Relaxed structures from a DFT study of randomly placed C atoms on N sites in TaN (Fm-3m); 12.0 per 100 lattice sites, or 24% of the N sites

They can include metastable forms, forms that only their symmetry keeps from distorting, and reference structures, such as a clean host or a free molecule. Many lattices were held, and may come from another functional. Learned potentials proposed many of the starting structures, and made any amorphous part.

A periodic cell (25 C, 79 N and 104 Ta atoms), relaxed in PBEsol with the lattice free:
208
Lattice="11.0404 6.602 0.0083 -6.6007 8.7553 -6.5861 -4.3946 6.5793 10.988" pbc="T T T"
Ta 4.333 13.138 -4.474
N -4.47 6.536 -4.399
Ta -4.327 8.75 -4.382
Ta 0.015 8.655 -4.36
C -2.151 8.79 -4.361
N 0.132 10.881 -4.351
N -4.331 10.966 -4.368
Ta -2.088 10.991 -4.445
Ta 2.346 11.074 -4.375
Ta -0.106 13.153 -4.439
Ta 2.191 15.372 -4.385
N 4.441 15.385 -4.356
N 2.114 13.21 -4.331
Ta -2.236 4.35 -2.268
Ta 0.149 6.647 -2.284
Ta 2.223 8.679 -2.269
N -6.631 10.86 -2.267
N -4.321 13.164 -2.253
N 0.168 13.216 -2.26
N 4.565 13.163 -2.302
N -2.051 6.531 -2.205
Ta -4.282 6.571 -2.172
Ta -2.259 8.726 -2.179
C -4.42 8.76 -2.207
N 0.005 8.842 -2.159
N 4.448 8.825 -2.15
Ta 6.688 8.856 -2.221
Ta -4.476 10.927 -2.153
N -2.264 10.901 -2.23
N 2.162 10.881 -2.188
Ta 4.425 11.038 -2.223
Ta -2.064 13.071 -2.153
N 2.231 15.326 -2.182
Ta 0.029 15.399 -2.233
Ta 2.235 17.558 -2.226
N -0.075 4.506 -2.054
N 2.371 6.517 -2.064
C 6.609 11.01 -2.147
Ta -0.062 11.065 -2.142
Ta 2.346 13.083 -2.139
Ta 4.48 15.276 -2.11
N 2.259 4.428 -0.065
N -0.118 6.537 -0.09
Ta -2.321 6.643 -0.077
N 2.325 8.813 -0.081
Ta -6.57 11.074 -0.089
Ta -0.003 13.12 -0.098
Ta 4.344 13.221 -0.121
C -0.002 2.179 -0.048
Ta 2.197 2.174 0.027
Ta 4.48 4.329 0.035
N -2.163 4.411 -0.03
C 6.673 4.413 -0.001
N 4.356 6.569 -0.029
Ta 6.615 6.586 0.044
N 8.839 6.561 -0.049
Ta -4.327 8.754 -0.036
C 6.653 8.764 -0.008
C -4.383 10.944 0.009
C 0.006 10.915 -0.005
Ta 6.641 10.924 0.009
Ta -2.183 10.992 -0.004
Ta 2.168 11.025 0.01
N 4.419 10.991 -0.008
Ta -4.411 13.138 -0.05
C 2.167 13.158 0.05
C -4.371 15.348 0.001
N 0.047 15.367 0.023
N 2.221 17.526 0.022
Ta -0.039 17.588 -0.001
Ta 0.07 4.352 0.135
N -4.503 6.537 0.058
Ta 2.09 6.631 0.076
Ta 0.148 8.719 0.051
N -2.098 8.797 0.059
Ta 4.498 8.755 0.052
Ta 8.828 8.781 0.064
N -2.218 13.191 0.071
Ta 2.27 15.289 0.071
Ta -2.192 15.424 0.077
N 4.469 15.444 0.071
N -6.524 13.235 0.192
Ta 0.007 2.297 2.122
Ta 2.071 4.401 2.119
N -2.136 6.583 2.135
Ta 0.103 6.569 2.104
N -4.504 8.785 2.138
N -6.533 10.891 2.101
Ta 0.011 10.883 2.13
N 0.025 13.11 2.14
N 4.48 13.144 2.076
Ta -4.342 15.346 2.148
Ta -2.258 4.343 2.179
N 4.281 4.441 2.231
N 2.294 6.58 2.245
Ta 4.497 6.646 2.189
C 6.64 6.588 2.2
N -0.094 8.713 2.244
Ta 2.183 8.804 2.16
C 4.397 8.793 2.206
Ta 6.629 8.815 2.225
C 8.854 8.778 2.214
Ta -4.333 10.938 2.169
Ta 4.499 10.94 2.21
C -2.155 10.97 2.166
N 2.246 11.008 2.236
C 6.64 11.021 2.21
N -8.907 13.112 2.157
N -4.459 13.145 2.174
Ta 2.27 13.22 2.231
N -6.566 15.298 2.197
C -2.189 15.322 2.206
C 2.157 15.383 2.191
Ta -2.085 17.496 2.178
Ta 2.342 17.524 2.25
N 0.121 17.578 2.21
Ta -0.08 19.814 2.231
Ta -4.359 6.598 2.286
Ta -2.299 8.821 2.271
Ta -2.214 13.138 2.33
Ta -0.026 15.326 2.257
Ta 4.345 15.307 2.278
N -0.088 4.437 2.366
Ta -6.687 13.075 2.361
N -0.078 6.539 4.334
Ta -4.293 8.691 4.311
Ta -6.649 11.057 4.297
Ta -2.253 11.06 4.329
Ta 0.062 13.24 4.325
Ta 4.341 13.285 4.281
Ta 2.325 15.347 4.332
N -2.182 4.434 4.376
N 4.395 6.543 4.403
Ta 2.134 6.648 4.443
Ta -2.328 6.659 4.378
C 2.25 8.789 4.352
Ta 4.446 8.775 4.387
C 6.65 8.781 4.42
N -2.114 8.867 4.431
Ta 6.63 10.922 4.413
N -0.043 10.989 4.388
N 4.399 11.036 4.421
Ta -8.706 13.143 4.365
Ta -4.247 13.142 4.366
Ta -10.927 15.313 4.407
C -8.779 15.325 4.399
N -4.365 15.345 4.404
Ta -2.151 15.335 4.352
C -6.608 17.524 4.386
N -2.233 17.491 4.414
Ta -0.035 17.624 4.39
C 0.114 19.761 4.369
N -4.539 6.524 4.474
Ta 0.081 8.755 4.471
N -4.437 10.917 4.461
Ta 2.147 10.923 4.46
N 2.203 13.145 4.479
N -6.446 13.209 4.498
Ta -6.638 15.39 4.452
N 0.091 15.412 4.471
N 4.531 15.471 4.474
N 2.18 17.522 4.458
Ta -4.436 17.599 4.454
Ta -2.11 19.667 4.463
Ta 0.03 4.307 4.558
N -2.077 13.193 4.559
N -4.454 8.678 6.505
Ta 2.217 8.795 6.548
N -6.529 10.95 6.503
N -4.448 13.021 6.528
N -0.102 13.082 6.519
N 4.313 13.173 6.487
N 2.176 15.339 6.532
N -2.196 15.441 6.541
Ta -2.051 4.417 6.568
Ta -4.426 6.531 6.648
C -2.214 6.573 6.567
Ta 0.027 6.657 6.556
Ta -2.21 8.744 6.603
C -0.009 8.791 6.637
C 4.397 8.82 6.59
Ta 0.098 10.915 6.593
N -2.134 11.013 6.558
N 2.336 11.01 6.631
N 6.795 10.971 6.612
Ta -6.64 13.174 6.64
N 0.141 17.482 6.576
Ta -4.354 10.835 6.711
Ta 4.558 10.971 6.655
Ta -2.256 13.202 6.75
Ta 2.096 13.169 6.701
Ta -0.027 15.232 6.669
Ta 4.401 15.346 6.685
Ta 2.32 17.505 6.702
Ta -2.323 10.971 8.722
Ta 4.556 13.101 8.678
Ta 0.157 13.184 8.72
Ta -2.174 6.536 8.767
N -4.331 6.684 8.816
N -2.162 8.766 8.803
Ta 0.056 8.795 8.812
N 2.278 8.813 8.817
Ta -4.369 8.909 8.758
N 4.306 10.939 8.848
N -0.108 10.992 8.812
Ta 2.107 11.031 8.841
N 2.382 13.213 8.839
N 4.481 15.305 8.86

A periodic cell (25 C, 79 N and 104 Ta atoms), relaxed in PBEsol with the lattice free:
208
Lattice="-10.9971 0.0086 -6.6911 -4.3681 8.7214 8.8583 4.3629 8.7331 -8.8724" pbc="T T T"
N -6.634 8.731 -13.462
Ta -4.402 8.775 -13.348
Ta -8.673 6.558 -11.277
Ta -6.573 8.717 -11.27
Ta -8.716 10.936 -11.3
Ta -4.364 6.531 -11.243
Ta -2.241 8.754 -11.193
Ta -4.377 10.887 -11.198
N -8.841 4.4 -11.052
N -8.815 8.723 -11.097
C -4.416 8.71 -11.092
C -8.812 13.089 -11.115
N -6.524 6.553 -10.993
N 0.011 8.745 -11.005
N -6.576 10.897 -10.993
N -8.826 6.557 -9.067
N -6.668 8.752 -9.102
N -8.85 10.933 -9.073
N -6.59 13.055 -9.092
C -6.612 4.393 -9.006
N -4.435 6.554 -9.001
N -4.466 10.906 -8.959
N -2.294 8.721 -8.925
N 2.13 8.753 -8.928
Ta -8.745 13.135 -8.9
Ta -8.74 4.366 -8.821
Ta -2.237 6.542 -8.752
Ta -6.655 6.565 -8.781
Ta -8.825 8.749 -8.836
Ta -4.523 8.717 -8.833
Ta -0.095 8.694 -8.767
Ta -6.68 10.907 -8.775
Ta -2.247 10.952 -8.841
Ta -6.596 13.063 -6.852
Ta -8.767 15.278 -6.851
Ta -8.696 2.183 -6.754
Ta -6.608 4.411 -6.785
Ta -8.692 6.576 -6.834
Ta -4.373 6.561 -6.771
Ta -6.562 8.736 -6.847
Ta -8.701 10.911 -6.84
Ta -4.386 10.91 -6.765
N 2.13 10.921 -6.776
Ta -2.171 4.362 -6.714
N -10.902 6.549 -6.68
Ta -0.123 6.548 -6.679
N 2.108 6.538 -6.725
Ta -2.173 8.722 -6.657
Ta 2.152 8.734 -6.659
Ta -0.115 10.905 -6.679
Ta -2.199 13.101 -6.71
N -10.906 2.185 -6.628
N -6.524 2.226 -6.567
N -8.825 4.412 -6.611
C -2.252 6.535 -6.584
N -8.811 8.743 -6.641
C 0.001 8.726 -6.62
N -10.912 10.938 -6.629
C -2.254 10.917 -6.638
N -8.802 13.067 -6.591
C -10.944 15.266 -6.649
N -6.556 15.252 -6.612
N -4.415 4.365 -6.539
N -6.551 6.569 -6.537
N -4.405 8.727 -6.543
N -6.573 10.896 -6.502
N -4.42 13.073 -6.536
N -10.99 4.374 -4.659
N -10.973 13.082 -4.661
N -8.798 6.55 -4.57
N -6.645 8.768 -4.647
N -8.831 10.942 -4.582
N -6.694 13.084 -4.645
N -8.834 15.283 -4.608
C -8.809 2.181 -4.535
N -4.35 2.164 -4.487
N -2.285 4.333 -4.465
Ta -0.08 4.32 -4.52
N -6.653 4.403 -4.538
N -4.427 6.544 -4.512
Ta -0.065 8.741 -4.462
C -10.96 8.755 -4.547
N -4.436 10.939 -4.53
Ta 0.009 13.118 -4.543
C -4.421 15.266 -4.53
Ta -11 2.185 -4.373
Ta -6.627 2.159 -4.363
Ta -8.834 4.307 -4.389
N 0.047 6.528 -4.446
Ta -11.032 6.588 -4.422
Ta -2.214 6.571 -4.419
Ta -8.823 8.745 -4.395
C -2.269 8.732 -4.442
Ta -11.043 10.92 -4.368
Ta -2.223 10.894 -4.431
N 0.023 10.931 -4.433
N -2.279 13.125 -4.432
Ta -11.045 15.249 -4.429
Ta -6.603 15.274 -4.376
Ta -4.499 4.342 -4.3
Ta -6.625 6.603 -4.328
Ta -4.473 8.769 -4.304
Ta -6.648 10.937 -4.302
Ta -8.853 13.138 -4.347
Ta -4.528 13.135 -4.331
Ta -10.985 4.375 -2.421
N 0.098 4.404 -2.365
Ta -13.123 6.515 -2.36
Ta -10.962 8.72 -2.353
Ta -6.574 8.698 -2.391
Ta -13.063 10.956 -2.41
Ta -6.557 13.038 -2.376
Ta -10.955 13.095 -2.353
N 0.071 13.102 -2.356
Ta -4.515 2.221 -2.297
Ta -6.546 4.383 -2.272
Ta -4.413 6.546 -2.278
Ta -8.761 6.583 -2.294
C 0.03 8.729 -2.266
Ta -8.715 10.89 -2.26
Ta -4.403 10.887 -2.309
C -2.24 10.916 -2.266
Ta -4.472 15.263 -2.344
C -6.627 2.186 -2.169
Ta -0.09 2.242 -2.167
N -8.764 4.368 -2.157
Ta -2.085 4.366 -2.214
C -10.96 6.546 -2.222
C -2.227 6.533 -2.235
Ta -0.054 6.575 -2.184
C -8.773 8.737 -2.226
Ta -2.138 8.723 -2.244
Ta -0.068 10.883 -2.177
Ta -2.119 13.087 -2.213
Ta -0.127 15.284 -2.173
N -2.319 2.153 -2.133
N -4.303 4.369 -2.119
C -6.589 6.552 -2.14
N -4.363 8.718 -2.065
N -10.908 10.916 -2.141
N -8.748 13.076 -2.126
N -4.345 13.088 -2.127
N -6.595 15.244 -2.124
N -2.331 15.281 -2.128
N -6.561 10.889 -2.037
Ta -0.041 4.344 -0.168
N -13.306 6.58 -0.169
N -6.627 8.744 -0.189
N -13.246 10.911 -0.173
Ta -0.006 13.119 -0.176
N -8.871 6.533 -0.081
Ta -2.126 6.556 -0.052
N -10.917 8.708 -0.099
Ta -0.062 8.755 -0.06
C -8.808 10.921 -0.067
N -4.352 10.932 -0.052
Ta -2.118 10.903 -0.116
N -6.618 13.075 -0.129
N -4.383 15.258 -0.058
N -4.355 2.162 -0.041
Ta -2.083 2.209 -0.039
C -6.645 4.377 -0.049
N -2.249 4.372 -0.013
Ta -11.085 6.502 -0.012
Ta -6.651 6.533 0.03
N -4.39 6.565 -0.028
Ta -13.069 8.73 0.009
N -2.3 8.737 0.028
Ta -8.758 8.768 -0.05
N -2.224 13.092 0.034
Ta -2.113 15.28 -0.004
Ta -8.8 4.359 0.097
Ta -4.496 4.358 0.078
Ta -4.529 8.766 0.148
Ta -11.005 10.945 0.088
Ta -6.626 10.89 0.15
Ta -8.86 13.081 0.072
Ta -4.459 13.105 0.107
C -2.198 6.559 2.15
Ta -15.317 8.677 2.09
Ta -6.567 8.738 2.054
Ta -8.738 10.904 2.111
N -2.265 10.9 2.089
C -4.37 4.358 2.201
Ta -2.181 4.406 2.237
Ta -8.71 6.517 2.155
Ta -4.361 6.54 2.198
C -13.172 8.724 2.18
Ta -11.004 8.726 2.153
N -8.762 8.721 2.243
Ta -2.1 8.709 2.245
Ta -4.47 10.938 2.195
C -4.33 13.1 2.224
N -6.538 6.578 2.34
N -4.352 8.749 2.334
Ta -2.138 13.069 2.279
N -6.619 10.894 2.408
C -10.966 8.712 4.343
N -6.648 8.739 4.27
N -4.375 6.559 4.434
N -2.246 8.754 4.449
N -4.279 10.874 4.437
Ta -8.813 8.663 4.528
Ta -4.502 8.716 4.505
Ta -6.612 6.572 4.551
Ta -6.497 10.888 4.581
Ta -6.511 8.711 6.532
N -4.285 8.761 6.636

A periodic cell (25 C, 79 N and 104 Ta atoms), relaxed in PBEsol with the lattice free:
208
Lattice="-0.0005 -8.7624 8.7612 -4.4318 8.7378 8.7368 -13.3249 -2.1923 -2.1913" pbc="T T T"
N -8.764 -2.205 -0.091
Ta -8.985 -0.006 0.041
N -6.772 -0.017 -0.004
N -13.219 -2.176 0.083
Ta -10.99 -2.141 0.067
Ta -0.122 -0.013 0.076
N -13.22 -4.443 2.09
Ta -8.959 -2.173 2.083
N -13.213 -0.085 2.134
Ta -10.975 -0.103 2.114
Ta -2.163 -0.073 2.111
Ta -11.011 -4.422 2.186
N -8.797 -4.351 2.242
Ta -6.582 -4.337 2.197
N -11.23 -2.241 2.243
C -6.741 -2.185 2.173
Ta -4.54 -2.151 2.224
N -8.805 0.044 2.23
Ta -6.592 -0.037 2.22
C -4.379 -0.017 2.159
Ta -13.418 2.108 2.222
N -11.187 2.092 2.214
N -2.305 2.138 2.226
Ta -13.448 -2.265 2.271
N -2.312 -2.256 2.268
Ta -4.533 2.121 2.252
N -8.786 -6.649 4.347
Ta -13.425 -4.337 4.286
N -2.293 -4.324 4.343
N -8.794 -2.27 4.275
Ta -6.592 -2.217 4.344
Ta -13.438 0.013 4.312
Ta -4.528 0.023 4.322
N -2.313 0.038 4.308
N -11.217 0.053 4.281
N -8.762 2.094 4.306
Ta -10.982 -6.476 4.362
Ta -8.907 -4.459 4.428
C -6.726 -4.401 4.397
Ta -4.543 -4.356 4.359
N -11.214 -4.293 4.357
N -13.191 -2.162 4.437
N -4.343 -2.163 4.413
Ta -10.968 -2.109 4.421
Ta -2.092 -2.127 4.45
Ta -8.933 -0.078 4.429
C -6.725 -0.022 4.377
Ta -15.447 2.146 4.375
N -13.189 2.195 4.37
Ta -10.954 2.211 4.411
Ta -6.571 2.176 4.358
N -4.34 2.215 4.429
Ta -2.12 2.229 4.418
Ta -8.907 4.282 4.415
C -2.281 4.358 4.372
N -13.178 -6.487 4.469
Ta -0.033 -4.448 4.469
Ta -9.022 -2.154 6.449
C -13.275 -8.816 6.514
N -6.782 -6.563 6.531
Ta -0.099 -6.475 6.539
N -13.267 -4.404 6.507
N -4.281 -4.434 6.492
Ta -10.994 -0.072 6.458
N -4.336 -0.057 6.546
N -13.247 -0.007 6.512
Ta -6.567 0.049 6.524
Ta -2.092 -0.042 6.488
Ta -13.427 2.186 6.523
Ta -8.941 2.247 6.514
C -6.73 2.183 6.55
Ta -15.425 4.307 6.506
Ta -10.985 4.292 6.54
Ta -6.588 4.315 6.49
Ta -11.082 -8.877 6.557
N -8.849 -8.719 6.584
Ta -13.402 -6.667 6.614
N -11.177 -6.627 6.585
Ta -4.567 -6.631 6.594
N -2.329 -6.577 6.606
Ta -9.001 -6.487 6.555
Ta -10.993 -4.406 6.564
Ta -2.067 -4.379 6.566
N -8.749 -4.316 6.618
Ta -6.526 -4.334 6.569
Ta -4.569 -2.274 6.623
Ta -13.44 -2.206 6.626
N -11.233 -2.231 6.591
N -6.797 -2.165 6.578
N -2.349 -2.206 6.586
N -8.793 0.026 6.595
Ta -15.536 0.06 6.585
N -11.195 2.103 6.585
N -2.323 2.141 6.594
C -15.606 2.189 6.561
Ta -4.539 2.155 6.627
N -13.198 4.372 6.576
N -8.778 4.435 6.596
N -4.378 4.378 6.572
N -15.675 6.468 6.62
N -11.216 6.515 6.559
N -6.783 6.523 6.621
N -8.799 -2.245 8.643
Ta -13.421 -8.762 8.688
N -11.217 -8.731 8.727
Ta -4.551 -8.732 8.742
N -2.344 -8.745 8.718
C -8.836 -6.612 8.719
Ta -6.627 -6.601 8.694
C -11.137 -4.393 8.716
C -2.254 -4.39 8.738
Ta -13.35 -4.314 8.718
Ta -4.431 -4.334 8.659
Ta -15.435 -2.235 8.73
Ta -13.391 -0.085 8.745
N -11.142 0.004 8.675
Ta -4.486 -0.001 8.742
N -2.289 0.022 8.706
N -13.247 2.135 8.71
C -8.843 2.147 8.704
Ta -11.008 2.233 8.747
Ta -6.635 2.18 8.745
N -15.64 4.408 8.71
C -11.149 4.367 8.726
N -6.693 4.395 8.71
Ta -10.986 6.502 8.746
N -4.312 6.542 8.652
N -13.274 -6.561 8.8
Ta -2.133 -6.554 8.799
Ta -11.024 -6.539 8.774
N -4.391 -6.543 8.808
Ta -8.945 -4.457 8.767
N -6.699 -4.422 8.796
Ta -6.588 -2.255 8.753
C -13.23 -2.2 8.767
Ta -11.02 -2.236 8.797
C -4.414 -2.171 8.775
Ta -2.239 -2.212 8.785
N -15.634 -0.012 8.777
Ta -8.914 -0.028 8.795
N -6.7 -0.045 8.757
Ta -15.453 2.21 8.752
C -4.412 2.179 8.757
Ta -8.934 4.315 8.761
Ta -13.383 4.351 8.782
Ta -4.458 4.352 8.811
N -8.766 6.548 8.753
Ta -6.538 6.588 8.819
Ta -8.976 -2.133 10.84
Ta -4.538 6.586 10.825
N -6.751 -6.556 10.887
Ta -8.989 -6.523 10.894
Ta -15.43 -4.473 10.905
N -13.232 -4.453 10.936
Ta -10.998 -4.474 10.874
N -4.38 -4.442 10.881
Ta -2.161 -4.374 10.935
Ta -4.488 -2.259 10.922
Ta -13.392 -2.183 10.927
C -2.256 -2.204 10.949
Ta -11.067 -0.051 10.95
C -13.278 -0.007 10.917
Ta -8.985 2.117 10.881
C -15.604 2.178 10.934
Ta -13.411 2.177 10.91
N -11.18 2.16 10.922
Ta -4.551 2.203 10.888
Ta -6.52 4.323 10.897
N -8.772 4.356 10.931
N -8.789 -4.339 10.966
Ta -6.57 -4.346 11.01
N -11.171 -2.272 10.977
N -15.591 -2.208 10.951
N -6.745 -2.153 10.959
Ta -15.452 0.046 10.959
C -8.847 -0.007 10.952
N -4.387 -0.015 10.96
Ta -6.642 0.05 10.996
N -6.778 2.201 10.975
N -4.334 4.394 11.014
N -15.667 -4.399 13.103
N -11.191 -4.394 13.085
C -6.708 -4.386 13.132
Ta -4.483 -4.348 13.118
C -13.256 -2.237 13.087
N -8.829 -2.25 13.074
N -4.33 -2.183 13.112
Ta -13.291 -0.105 13.092
N -15.583 0.023 13.125
C -11.098 -0.025 13.109
Ta -8.875 -0.033 13.132
C -6.694 0.003 13.134
N -4.324 2.101 13.079
Ta -11.015 2.162 13.121
N -8.778 2.199 13.131
Ta -13.424 -4.351 13.152
Ta -15.446 -2.196 13.188
Ta -11.074 -2.19 13.159
Ta -6.579 -2.192 13.172
Ta -4.533 -0.049 13.161
Ta -6.531 2.181 13.158
Ta -13.453 -2.197 15.244
Ta -8.986 -2.135 15.296
Ta -4.572 -2.15 15.261
Ta -6.618 -0.061 15.278
Ta -11.032 -0.037 15.27
C -8.825 -0.012 15.309
N -4.372 0.052 15.351
